Relaxed crystal structures

ScZr4N6 (C2/m), relaxed in r2SCAN:
{"group": "C2/m", "cell": {"a": 5.555, "b": 9.689, "c": 5.531, "beta": 108.81}, "sites": [["Sc", "2d", 0, 0.5, 0.5], ["Zr", "4g", 0, 0.334, 0], ["Zr", "4h", 0, 0.1605, 0.5], ["N", "4i", 0.2671, 0, 0.7392], ["N", "8j", 0.2632, 0.1793, 0.2592]]}

LuZr2N3 (Immm), relaxed in r2SCAN:
{"group": "Immm", "cell": {"a": 3.266, "b": 4.621, "c": 9.824}, "sites": [["Lu", "2a", 0, 0, 0], ["Zr", "4i", 0, 0, 0.3348], ["N", "2d", 0.5, 0, 0.5], ["N", "4j", 0.5, 0, 0.1692]]}

LuZr2N3 (C2/m), relaxed in r2SCAN:
{"group": "C2/m", "cell": {"a": 5.662, "b": 9.802, "c": 5.671, "beta": 109.47}, "sites": [["Lu", "4g", 0, 0.3331, 0], ["Zr", "2a", 0, 0, 0], ["Zr", "2d", 0, 0.5, 0.5], ["Zr", "4h", 0, 0.1677, 0.5], ["N", "4i", 0.2451, 0, 0.7426], ["N", "8j", 0.2502, 0.1654, 0.2538]]}

LuZr2N3 (P-3m1), relaxed in r2SCAN:
{"group": "P-3m1", "cell": {"a": 3.269, "c": 8.029}, "sites": [["Lu", "1a", 0, 0, 0], ["Zr", "2d", "1/3", "2/3", 0.3383], ["N", "1b", 0, 0, 0.5], ["N", "2d", "1/3", "2/3", 0.8275]]}
